Relaxed point defects in Zn2SnSiAs4 (I-4)

Each is one defect in a periodic cell, named by the atoms that it adds and removes. Nearby atoms may have rearranged, and its site needn't be the most stable one. Unless it was free, the lattice is the bulk crystal's, which may come from another functional.

Mo in place of one Sn atom (As24MoSi6Sn5Zn12, charge +2), loosely relaxed in r2SCAN:
48
Lattice="2.8663 -8.599 -5.6779 2.8663 8.599 -5.6779 8.599 -2.8663 5.6779" pbc="T T T"
Zn 5.776 -2.872 -8.501
Si 8.611 -0.047 -8.527
Zn 5.69 2.839 -8.491
As 7.293 -4.273 -7.161
As 9.951 -1.449 -7.183
As 4.169 4.27 -7.176
As 4.233 -1.35 -7.096
As 7.146 1.269 -7.03
Sn 5.749 -5.759 -5.689
Zn 8.638 -2.839 -5.695
Mo 5.683 -0.05 -5.652
Zn 8.534 2.885 -5.664
Zn 2.893 -2.923 -5.639
As 7.098 -1.476 -4.259
As 4.437 1.522 -4.291
As 9.991 -4.185 -4.154
As 12.927 -1.561 -4.18
As 10.011 1.568 -4.206
As 7.18 4.239 -4.166
As 4.256 7.282 -4.176
As 7.175 -7.296 -4.147
As 4.267 -4.267 -4.143
Si 5.702 -2.885 -2.855
Si 11.438 -2.835 -2.85
Zn 2.875 -0.022 -2.894
Zn 8.613 0.043 -2.867
Zn 8.599 -5.753 -2.843
Si 5.775 2.895 -2.817
As 10.191 -7.124 -1.535
As 7.003 -4.358 -1.543
As 4.428 -1.381 -1.523
As 10.101 -1.411 -1.514
As 1.359 1.389 -1.548
As 7.072 1.409 -1.496
As 10.159 4.341 -1.501
Sn 8.635 -8.569 -0.011
Sn 8.56 -2.902 -0.019
Sn 2.852 -2.841 -0.026
Zn 0.025 0.015 -0.015
Zn 5.748 -0.004 0
Zn 11.425 -0.008 -0.015
Sn 8.621 2.878 0.004
As 10.055 -4.43 1.481
As 7.152 -1.314 1.501
As 10.083 1.334 1.538
Si 8.594 -5.728 2.832
Zn 5.776 -2.856 2.83
Si 8.625 -0.01 2.836

Mo in place of one Sn atom (As24MoSi6Sn5Zn12, atomic moments summing to 1.7 μB), loosely relaxed in r2SCAN:
48
Lattice="2.8663 -8.599 -5.6779 2.8663 8.599 -5.6779 8.599 -2.8663 5.6779" pbc="T T T"
Zn 5.737 -2.845 -8.486
Si 8.597 -0.008 -8.517
Zn 5.724 2.832 -8.498
As 7.287 -4.263 -7.174
As 9.944 -1.449 -7.202
As 4.175 4.261 -7.196
As 4.247 -1.359 -7.106
As 7.209 1.351 -7.118
Sn 5.738 -5.739 -5.685
Zn 2.913 -2.872 -5.667
Zn 8.621 -2.83 -5.688
Mo 5.737 -0.005 -5.653
Zn 8.542 2.849 -5.675
Sn 5.72 5.726 -5.687
As 7.186 -7.288 -4.171
As 4.271 -4.228 -4.152
As 10 -4.174 -4.163
As 12.917 -1.55 -4.181
As 7.106 -1.521 -4.238
As 4.353 1.512 -4.241
As 10.013 1.549 -4.193
As 7.185 4.195 -4.165
As 4.271 7.272 -4.175
Zn 2.89 -0.002 -2.874
Zn 8.589 -0.003 -2.887
Zn 8.593 -5.74 -2.845
Si 5.726 -2.881 -2.833
Si 11.461 -2.855 -2.829
Si 5.73 2.873 -2.835
As 10.182 -7.117 -1.522
As 7.025 -4.359 -1.51
As 4.415 -1.412 -1.509
As 10.121 -1.403 -1.519
As 1.336 1.391 -1.527
As 7.056 1.4 -1.515
As 10.153 4.327 -1.512
Sn 8.621 -8.579 -0.017
Sn 8.589 -2.891 -0.012
Zn 0.006 0 0.001
Zn 5.736 -0.006 0.001
Zn 11.455 -0.012 0.002
Sn 8.597 2.87 -0.002
As 10.062 -4.427 1.495
As 7.159 -1.319 1.497
As 10.075 1.335 1.523
Si 8.598 -5.734 2.835
Zn 5.748 -2.868 2.828
Si 8.618 -0.002 2.84

Mo in place of one Sn atom (As24MoSi6Sn5Zn12, charge -2), loosely relaxed in r2SCAN:
48
Lattice="2.8663 -8.599 -5.6779 2.8663 8.599 -5.6779 8.599 -2.8663 5.6779" pbc="T T T"
Zn 5.711 -2.84 -8.481
Zn 5.742 2.817 -8.495
As 7.279 -4.256 -7.189
As 9.909 -1.439 -7.222
As 4.154 4.24 -7.208
As 4.26 -1.366 -7.106
As 7.171 1.357 -7.094
Sn 5.734 -5.718 -5.686
Zn 2.923 -2.862 -5.685
Zn 8.556 -2.788 -5.681
Mo 5.713 -0.013 -5.697
Zn 2.87 2.798 -5.665
Zn 8.53 2.822 -5.681
Sn 5.713 5.702 -5.687
Zn 2.866 8.58 -5.672
As 7.063 -1.461 -4.283
As 4.354 1.438 -4.279
As 7.209 -7.292 -4.215
As 9.958 -4.138 -4.207
As 12.903 -1.556 -4.192
As 10.001 1.524 -4.194
As 7.166 4.162 -4.152
As 4.278 7.261 -4.171
As 4.271 -4.212 -4.145
Zn 8.588 -5.72 -2.87
Zn 8.569 -0.06 -2.902
Zn 2.899 0.017 -2.872
Si 5.715 -8.551 -2.85
Si 5.769 -2.867 -2.839
Si 11.455 -2.9 -2.845
Si 5.673 2.834 -2.848
Si 11.45 2.844 -2.846
Zn 8.588 5.718 -2.845
As 10.166 -7.115 -1.534
As 7.023 -4.376 -1.494
As 4.406 -1.441 -1.515
As 10.132 -1.425 -1.54
As 1.322 1.393 -1.516
As 7.064 1.393 -1.543
As 10.141 4.304 -1.512
Sn 8.608 -8.596 -0.033
Sn 8.603 -2.902 -0.022
Zn 5.754 -0.02 -0.037
Sn 8.571 2.853 0.018
As 10.059 -4.442 1.504
As 7.156 -1.335 1.496
As 10.09 1.308 1.503
Si 8.618 -0.002 2.834

Mo in place of one Sn atom (As24MoSi6Sn5Zn12, charge -4), loosely relaxed in r2SCAN:
48
Lattice="2.8663 -8.599 -5.6779 2.8663 8.599 -5.6779 8.599 -2.8663 5.6779" pbc="T T T"
Zn 5.739 -0.012 -11.341
Zn 5.729 2.849 -8.508
Zn 5.654 -2.826 -8.439
As 7.242 -4.269 -7.176
As 9.92 -1.439 -7.209
As 7.216 1.416 -7.164
As 4.15 4.221 -7.155
As 4.248 -1.334 -7.05
Mo 5.784 0.026 -5.757
Sn 5.692 -5.743 -5.687
Zn 8.523 -2.775 -5.68
Sn 5.719 5.732 -5.682
Zn 2.859 2.778 -5.628
Zn 8.519 2.795 -5.619
As 7.221 -7.328 -4.272
As 7.043 -1.426 -4.287
As 4.394 1.398 -4.32
As 4.245 -4.172 -4.183
As 9.948 -4.101 -4.193
As 12.91 -1.545 -4.206
As 10.006 1.541 -4.135
As 7.16 4.181 -4.139
As 4.271 7.26 -4.136
Si 5.751 -8.546 -2.85
Zn 8.586 -5.737 -2.919
Si 5.797 -2.906 -2.852
Zn 8.573 -0.076 -2.891
Zn 2.961 0.019 -2.875
Si 5.644 2.835 -2.859
Si 11.483 -2.878 -2.841
Si 11.481 2.85 -2.8
Zn 8.604 5.727 -2.828
As 10.168 -7.04 -1.577
As 4.444 -1.48 -1.551
As 1.318 1.35 -1.556
As 7.062 1.403 -1.556
As 6.974 -4.517 -1.542
As 10.153 -1.42 -1.545
As 10.148 4.304 -1.487
Sn 8.583 -2.98 -0.077
Zn 5.788 -0.065 -0.063
Sn 8.628 -8.54 -0.035
Zn 11.466 -5.667 -0.015
Sn 8.554 2.859 0.043
As 10.057 -4.431 1.549
As 7.172 -1.357 1.492
As 10.063 1.291 1.541
Si 8.57 -0.023 2.866

Mo in place of one Sn atom (As24MoSi6Sn5Zn12, charge -3, atomic moments summing to 0.5 μB), loosely relaxed in r2SCAN:
48
Lattice="2.8663 -8.599 -5.6779 2.8663 8.599 -5.6779 8.599 -2.8663 5.6779" pbc="T T T"
Zn 5.73 -0.01 -11.347
Zn 5.69 -2.824 -8.473
Zn 5.737 2.833 -8.507
As 7.263 -4.257 -7.185
As 9.911 -1.43 -7.216
As 4.143 4.224 -7.181
As 4.267 -1.351 -7.07
As 7.174 1.382 -7.123
Sn 5.713 -5.726 -5.688
Zn 2.895 -2.827 -5.69
Zn 8.544 -2.776 -5.68
Mo 5.752 -0.004 -5.697
Zn 8.519 2.808 -5.664
Sn 5.712 5.71 -5.687
Zn 2.862 2.783 -5.637
As 7.057 -1.462 -4.261
As 4.366 1.415 -4.281
As 7.204 -7.302 -4.232
As 4.255 -4.19 -4.165
As 9.957 -4.116 -4.202
As 12.904 -1.552 -4.195
As 9.991 1.533 -4.169
As 4.275 7.264 -4.166
As 7.158 4.163 -4.147
Zn 8.583 -5.718 -2.897
Zn 8.575 -0.07 -2.888
Zn 2.908 0.017 -2.867
Si 5.718 -8.544 -2.845
Si 5.772 -2.883 -2.836
Si 11.478 -2.896 -2.839
Si 5.655 2.831 -2.845
Si 11.454 2.84 -2.823
Zn 8.585 5.719 -2.838
As 10.164 -7.068 -1.564
As 6.998 -4.438 -1.517
As 4.414 -1.453 -1.531
As 10.146 -1.429 -1.54
As 1.309 1.384 -1.533
As 7.059 1.395 -1.539
As 10.141 4.304 -1.5
Sn 8.618 -8.563 -0.033
Sn 8.59 -2.936 -0.041
Zn 5.756 -0.036 -0.039
Sn 8.561 2.856 0.032
As 10.051 -4.442 1.531
As 7.152 -1.344 1.496
As 10.073 1.302 1.523
Si 8.583 -0.005 2.847

Mo in place of one Sn atom (As24MoSi6Sn5Zn12, charge -1, atomic moments summing to 0.9 μB), loosely relaxed in r2SCAN:
48
Lattice="2.8663 -8.599 -5.6779 2.8663 8.599 -5.6779 8.599 -2.8663 5.6779" pbc="T T T"
Zn 5.725 -2.831 -8.481
Zn 5.744 2.82 -8.498
As 7.294 -4.242 -7.176
As 9.94 -1.437 -7.214
As 4.177 4.256 -7.201
As 4.271 -1.352 -7.093
As 7.201 1.354 -7.113
Sn 5.748 -5.723 -5.692
Zn 2.937 -2.868 -5.679
Zn 8.608 -2.801 -5.681
Mo 5.74 -0.001 -5.665
Zn 2.866 2.833 -5.677
Zn 8.531 2.834 -5.671
Sn 5.726 5.724 -5.689
As 7.09 -1.496 -4.263
As 4.362 1.486 -4.268
As 7.209 -7.289 -4.204
As 4.279 -4.228 -4.15
As 9.989 -4.161 -4.18
As 12.913 -1.547 -4.188
As 10.008 1.538 -4.188
As 7.182 4.193 -4.16
As 4.282 7.272 -4.177
Zn 8.592 -5.733 -2.858
Zn 2.905 0.009 -2.88
Zn 8.579 -0.042 -2.898
Si 5.735 -8.572 -2.848
Si 5.753 -2.882 -2.837
Si 11.469 -2.877 -2.831
Si 5.703 2.872 -2.843
As 10.186 -7.111 -1.531
As 7.026 -4.373 -1.496
As 4.422 -1.425 -1.514
As 10.126 -1.414 -1.525
As 1.341 1.397 -1.526
As 7.072 1.413 -1.54
As 10.157 4.325 -1.515
Sn 8.622 -8.579 -0.024
Sn 8.602 -2.9 -0.015
Zn 0.011 0.002 0.003
Zn 5.762 0 -0.034
Sn 8.592 2.872 -0.003
As 10.072 -4.434 1.498
As 7.168 -1.319 1.488
As 10.086 1.334 1.509
Si 8.599 -5.742 2.832
Zn 5.747 -2.864 2.825
Si 8.626 0.003 2.833

Mo in place of one Sn atom (As24MoSi6Sn5Zn12, charge +1, atomic moments summing to 0.9 μB), loosely relaxed in r2SCAN:
48
Lattice="2.8663 -8.599 -5.6779 2.8663 8.599 -5.6779 8.599 -2.8663 5.6779" pbc="T T T"
Zn 5.768 -2.863 -8.491
Si 8.613 -0.031 -8.517
Zn 5.692 2.841 -8.508
As 7.296 -4.265 -7.159
As 9.959 -1.447 -7.187
As 4.164 4.261 -7.189
As 4.273 -1.328 -7.095
As 7.176 1.31 -7.121
Sn 5.747 -5.753 -5.683
Zn 8.641 -2.829 -5.686
Zn 8.526 2.867 -5.662
Sn 5.712 5.732 -5.693
Zn 2.916 -2.896 -5.644
Mo 5.735 -0.002 -5.649
As 7.187 -7.295 -4.163
As 9.999 -4.189 -4.157
As 12.915 -1.558 -4.183
As 7.071 -1.511 -4.241
As 4.388 1.505 -4.248
As 10.013 1.558 -4.201
As 7.186 4.22 -4.164
As 4.268 7.276 -4.173
As 4.271 -4.251 -4.15
Zn 2.878 -0.018 -2.871
Zn 8.595 0.022 -2.886
Zn 8.59 -5.748 -2.847
Si 5.702 -2.894 -2.829
Si 11.449 -2.845 -2.833
Si 5.75 2.891 -2.83
As 10.199 -7.109 -1.533
As 7.01 -4.372 -1.521
As 4.414 -1.406 -1.506
As 10.091 -1.417 -1.52
As 1.346 1.394 -1.534
As 7.057 1.399 -1.514
As 10.156 4.344 -1.515
Sn 8.633 -8.563 -0.016
Sn 8.566 -2.904 -0.008
Zn 0.019 0.007 -0.003
Zn 5.736 -0.003 0.003
Zn 11.426 -0.022 -0.02
Sn 8.612 2.873 -0.014
As 10.06 -4.429 1.488
As 7.162 -1.31 1.494
As 10.086 1.339 1.528
Si 8.594 -5.729 2.833
Zn 5.76 -2.849 2.825
Si 8.627 -0.002 2.836

Mo in place of one Sn atom (As24MoSi6Sn5Zn12, charge +2), loosely relaxed in HSE06:
48
Lattice="2.8663 -8.599 -5.6779 2.8663 8.599 -5.6779 8.599 -2.8663 5.6779" pbc="T T T"
Zn 5.777 -2.869 -8.489
Si 8.607 -0.045 -8.528
Zn 5.685 2.849 -8.483
As 7.294 -4.294 -7.16
As 9.951 -1.425 -7.184
As 4.164 4.287 -7.169
As 4.24 -1.304 -7.078
As 7.137 1.229 -7.017
Sn 5.741 -5.758 -5.682
Zn 8.647 -2.843 -5.703
Zn 8.53 2.886 -5.663
Zn 2.898 -2.926 -5.642
Mo 5.684 -0.05 -5.637
As 7.071 -1.473 -4.281
As 4.465 1.516 -4.302
As 7.163 -7.302 -4.155
As 12.931 -1.558 -4.181
As 10.016 1.567 -4.203
As 7.162 4.243 -4.172
As 4.266 7.28 -4.167
As 4.281 -4.262 -4.138
As 9.998 -4.19 -4.145
Si 5.701 -2.878 -2.856
Si 11.446 -2.832 -2.864
Zn 2.869 -0.029 -2.895
Zn 8.606 0.041 -2.87
Zn 8.59 -5.757 -2.84
Si 5.782 2.897 -2.819
As 10.193 -7.143 -1.541
As 7.002 -4.337 -1.541
As 4.426 -1.396 -1.526
As 10.101 -1.439 -1.523
As 1.358 1.402 -1.55
As 7.066 1.416 -1.499
As 10.165 4.315 -1.512
Sn 8.638 -8.564 -0.002
Sn 8.557 -2.892 -0.009
Sn 2.852 -2.833 -0.023
Zn 0.029 0.005 -0.021
Zn 5.752 -0.015 0.005
Zn 11.418 -0.013 -0.021
Sn 8.615 2.889 0.001
As 10.047 -4.428 1.468
As 7.165 -1.318 1.515
As 10.072 1.35 1.532
Si 8.603 -5.73 2.821
Zn 5.771 -2.859 2.839
Si 8.635 -0.006 2.829

Mo in place of one Sn atom (As24MoSi6Sn5Zn12, charge +1, atomic moments summing to 1 μB), relaxed in HSE06:
48
Lattice="2.8663 -8.599 -5.6779 2.8663 8.599 -5.6779 8.599 -2.8663 5.6779" pbc="T T T"
Zn 5.774 -2.861 -8.486
Si 8.609 -0.026 -8.518
Zn 5.689 2.845 -8.501
As 7.297 -4.282 -7.155
As 9.956 -1.426 -7.185
As 4.161 4.275 -7.184
As 4.286 -1.294 -7.096
As 7.168 1.281 -7.122
Sn 5.746 -5.753 -5.68
Zn 2.921 -2.893 -5.654
Zn 8.639 -2.824 -5.688
Zn 8.523 2.867 -5.663
Sn 5.713 5.733 -5.692
Mo 5.735 0.002 -5.647
As 7.176 -7.297 -4.168
As 4.282 -4.249 -4.15
As 10.014 -4.185 -4.156
As 12.907 -1.555 -4.184
As 7.039 -1.5 -4.246
As 4.414 1.492 -4.244
As 10.021 1.554 -4.203
As 7.168 4.221 -4.162
As 4.284 7.274 -4.171
Zn 2.871 -0.025 -2.876
Zn 8.595 0.02 -2.883
Zn 8.587 -5.744 -2.849
Si 5.697 -2.889 -2.832
Si 11.456 -2.845 -2.835
Si 5.749 2.887 -2.83
As 10.197 -7.123 -1.538
As 7.007 -4.353 -1.522
As 4.412 -1.419 -1.507
As 10.093 -1.438 -1.519
As 1.348 1.407 -1.533
As 7.061 1.416 -1.516
As 10.156 4.321 -1.516
Sn 8.637 -8.561 -0.015
Sn 8.564 -2.903 -0.005
Zn 0.021 0.003 -0.007
Zn 5.744 -0.005 0.001
Zn 11.429 -0.03 -0.017
Sn 8.613 2.873 -0.009
As 10.046 -4.434 1.48
As 7.175 -1.314 1.501
As 10.076 1.342 1.53
Si 8.594 -5.733 2.83
Zn 5.755 -2.851 2.833
Si 8.63 -0.003 2.835

Mo in place of one Sn atom (As24MoSi6Sn5Zn12, atomic moments summing to 1.8 μB), relaxed in HSE06:
48
Lattice="2.8663 -8.599 -5.6779 2.8663 8.599 -5.6779 8.599 -2.8663 5.6779" pbc="T T T"
Zn 5.736 -2.836 -8.479
Zn 5.722 2.829 -8.489
As 7.287 -4.28 -7.178
As 9.932 -1.432 -7.196
As 4.173 4.275 -7.19
As 4.251 -1.333 -7.1
As 7.202 1.323 -7.114
Sn 5.738 -5.732 -5.673
Zn 2.914 -2.873 -5.677
Zn 8.604 -2.829 -5.683
Zn 8.543 2.842 -5.682
Sn 5.723 5.733 -5.684
Mo 5.731 -0.001 -5.646
As 7.184 -7.295 -4.179
As 10.006 -4.167 -4.161
As 12.915 -1.552 -4.187
As 7.08 -1.504 -4.241
As 4.37 1.5 -4.24
As 10.015 1.55 -4.183
As 7.171 4.192 -4.169
As 4.289 7.274 -4.166
As 4.274 -4.223 -4.144
Zn 2.886 -0.002 -2.875
Zn 8.586 -0.01 -2.881
Si 5.73 -8.595 -2.837
Zn 8.589 -5.736 -2.846
Si 5.736 -2.88 -2.844
Si 11.476 -2.862 -2.839
Si 5.725 2.868 -2.844
As 10.174 -7.14 -1.528
As 7.027 -4.337 -1.504
As 4.419 -1.431 -1.521
As 10.128 -1.436 -1.527
As 1.337 1.412 -1.525
As 7.059 1.421 -1.523
As 10.151 4.302 -1.516
Sn 8.615 -8.577 -0.006
Sn 8.59 -2.879 -0.003
Zn 0.014 -0.008 -0.005
Zn 5.746 -0.01 -0.01
Zn 11.46 -0.029 -0.003
Sn 8.594 2.873 0.011
As 10.055 -4.426 1.488
As 7.165 -1.318 1.509
As 10.078 1.338 1.518
Si 8.605 -5.735 2.828
Zn 5.74 -2.868 2.833
Si 8.625 0.004 2.831

Mo in place of one Sn atom (As24MoSi6Sn5Zn12, charge -1, atomic moments summing to 0.9 μB), relaxed in HSE06:
48
Lattice="2.8663 -8.599 -5.6779 2.8663 8.599 -5.6779 8.599 -2.8663 5.6779" pbc="T T T"
Zn 5.719 -2.819 -8.473
Zn 5.748 2.813 -8.49
As 7.291 -4.262 -7.184
As 9.931 -1.424 -7.209
As 4.179 4.267 -7.197
As 4.266 -1.327 -7.094
As 7.201 1.324 -7.113
Sn 5.746 -5.715 -5.679
Zn 2.934 -2.863 -5.689
Zn 8.588 -2.8 -5.679
Mo 5.734 0.004 -5.661
Zn 2.875 2.819 -5.675
Zn 8.537 2.823 -5.681
As 7.068 -1.484 -4.26
As 4.385 1.483 -4.261
As 7.201 -7.292 -4.205
As 9.996 -4.155 -4.185
As 12.906 -1.553 -4.187
As 10.02 1.54 -4.178
As 7.169 4.187 -4.169
As 4.297 7.277 -4.167
As 4.28 -4.218 -4.143
Zn 8.591 -5.729 -2.86
Zn 2.91 0.016 -2.886
Zn 8.574 -0.042 -2.895
Si 5.7 2.869 -2.851
Si 5.736 -8.565 -2.845
Si 5.766 -2.883 -2.85
Si 11.476 -2.887 -2.837
As 10.177 -7.135 -1.533
As 7.03 -4.352 -1.491
As 4.426 -1.448 -1.528
As 10.136 -1.435 -1.534
As 1.342 1.416 -1.526
As 7.065 1.43 -1.541
As 10.153 4.304 -1.518
Sn 8.618 -8.578 -0.015
Sn 2.859 -2.866 -0.008
Sn 8.606 -2.887 -0.012
Zn 0.016 -0.002 -0.001
Zn 5.761 -0.009 -0.035
Sn 8.59 2.871 0.009
As 10.063 -4.428 1.494
As 7.176 -1.321 1.499
As 10.086 1.336 1.505
Si 8.61 -5.741 2.829
Zn 5.737 -2.865 2.826
Si 8.632 0.008 2.825

Mo in place of one Sn atom (As24MoSi6Sn5Zn12, charge -2), relaxed in HSE06:
48
Lattice="2.8663 -8.599 -5.6779 2.8663 8.599 -5.6779 8.599 -2.8663 5.6779" pbc="T T T"
Zn 5.696 -2.832 -8.478
Zn 5.748 2.813 -8.488
As 7.279 -4.259 -7.187
As 9.903 -1.429 -7.216
As 4.159 4.254 -7.197
As 4.25 -1.351 -7.109
As 7.176 1.331 -7.102
Sn 5.733 -5.71 -5.682
Zn 2.921 -2.86 -5.699
Zn 8.548 -2.787 -5.664
Mo 5.71 -0.014 -5.706
Zn 8.532 2.809 -5.694
Sn 5.714 5.714 -5.683
Zn 2.868 8.578 -5.677
Zn 2.887 2.792 -5.648
As 7.041 -1.452 -4.277
As 4.391 1.435 -4.267
As 7.193 -7.294 -4.215
As 9.977 -4.147 -4.203
As 12.895 -1.561 -4.188
As 10.011 1.527 -4.183
As 7.15 4.155 -4.164
As 4.29 7.265 -4.163
As 4.277 -4.206 -4.141
Zn 8.583 -5.722 -2.868
Si 5.783 -2.871 -2.854
Zn 8.565 -0.067 -2.903
Zn 2.908 0.023 -2.878
Si 11.463 2.843 -2.851
Si 5.714 -8.548 -2.845
Si 11.462 -2.906 -2.844
Si 5.666 2.842 -2.846
Zn 8.576 5.715 -2.849
As 10.157 -7.142 -1.534
As 7.025 -4.357 -1.489
As 4.414 -1.466 -1.527
As 10.147 -1.433 -1.538
As 1.322 1.41 -1.519
As 7.058 1.408 -1.55
As 10.138 4.283 -1.519
Sn 8.604 -8.598 -0.021
Sn 8.61 -2.888 -0.023
Zn 5.75 -0.022 -0.039
Sn 8.565 2.854 0.015
As 10.051 -4.433 1.5
As 7.163 -1.339 1.5
As 10.07 1.314 1.495
Si 8.615 -0.001 2.826

Mo in place of one Sn atom (As24MoSi6Sn5Zn12, charge -4, atomic moments summing to 1.1 μB), relaxed in HSE06:
48
Lattice="2.8663 -8.599 -5.6779 2.8663 8.599 -5.6779 8.599 -2.8663 5.6779" pbc="T T T"
Zn 5.699 -2.841 -8.505
Zn 5.77 2.791 -8.499
As 7.272 -4.211 -7.177
As 4.272 -1.397 -7.151
As 9.891 -1.403 -7.222
As 4.18 4.238 -7.189
As 7.151 1.317 -7.071
Sn 5.735 -5.692 -5.692
Zn 2.929 -2.821 -5.684
Mo 5.704 -0.072 -5.705
Zn 8.526 2.776 -5.667
Sn 5.737 5.712 -5.674
Zn 8.512 -2.71 -5.644
Zn 2.95 2.75 -5.636
As 4.453 1.393 -4.259
As 7.2 -7.29 -4.242
As 9.977 -4.1 -4.236
As 12.917 -1.562 -4.228
As 7.053 -1.398 -4.195
As 10.025 1.519 -4.162
As 4.302 7.276 -4.174
As 4.284 -4.187 -4.135
As 7.15 4.136 -4.141
Zn 8.591 -5.696 -2.909
Si 11.52 -2.92 -2.871
Zn 2.948 0.018 -2.866
Si 5.703 -8.511 -2.845
Si 5.82 -2.882 -2.834
Zn 8.62 -0.082 -2.844
Si 5.653 2.828 -2.804
Si 11.483 2.838 -2.838
Zn 8.57 5.718 -2.834
As 10.187 -7.06 -1.577
As 10.245 -1.444 -1.572
As 7.015 -4.418 -1.489
As 4.448 -1.476 -1.524
As 1.337 1.415 -1.546
As 7.086 1.399 -1.543
As 10.151 4.282 -1.52
Sn 8.638 -8.559 -0.056
Sn 8.629 -2.889 -0.063
Zn 0.025 -0.013 -0.026
Zn 5.789 -0.037 -0.026
Sn 8.578 2.85 0.037
As 10.054 -4.428 1.529
As 7.179 -1.349 1.53
As 10.091 1.272 1.474
Si 8.601 0.017 2.838

Mo in place of one Sn atom (As24MoSi6Sn5Zn12, charge -3, atomic moments summing to 0.5 μB), loosely relaxed in HSE06:
48
Lattice="2.8663 -8.599 -5.6779 2.8663 8.599 -5.6779 8.599 -2.8663 5.6779" pbc="T T T"
Zn 5.671 -2.82 -8.464
Zn 5.742 2.82 -8.503
As 7.264 -4.259 -7.181
As 9.902 -1.417 -7.211
As 4.155 4.24 -7.178
As 4.254 -1.329 -7.078
As 7.179 1.352 -7.125
Sn 5.711 -5.722 -5.688
Zn 2.897 -2.819 -5.696
Zn 8.537 -2.773 -5.66
Mo 5.74 -0.003 -5.708
Zn 8.522 2.794 -5.669
Sn 5.715 5.726 -5.683
Zn 2.865 8.579 -5.672
Zn 2.885 2.778 -5.625
As 7.031 -1.448 -4.259
As 4.399 1.411 -4.268
As 7.198 -7.299 -4.238
As 4.263 -4.185 -4.157
As 9.978 -4.13 -4.203
As 12.888 -1.556 -4.201
As 10.004 1.532 -4.154
As 7.14 4.157 -4.152
As 4.285 7.265 -4.148
Zn 8.584 -5.72 -2.889
Zn 8.573 -0.082 -2.886
Zn 2.915 0.024 -2.87
Si 5.723 -8.534 -2.848
Si 5.785 -2.882 -2.846
Si 11.48 -2.903 -2.84
Si 5.644 2.836 -2.84
Si 11.468 2.845 -2.827
Zn 8.575 5.725 -2.846
As 10.153 -7.094 -1.552
As 6.999 -4.422 -1.513
As 4.42 -1.471 -1.544
As 10.158 -1.445 -1.53
As 1.303 1.397 -1.535
As 7.056 1.409 -1.548
As 10.131 4.286 -1.511
Sn 8.593 -2.933 -0.052
Sn 8.608 -8.562 -0.027
Zn 5.759 -0.04 -0.043
Sn 8.558 2.854 0.027
As 10.039 -4.427 1.523
As 7.174 -1.35 1.492
As 10.053 1.304 1.51
Si 8.579 0 2.847
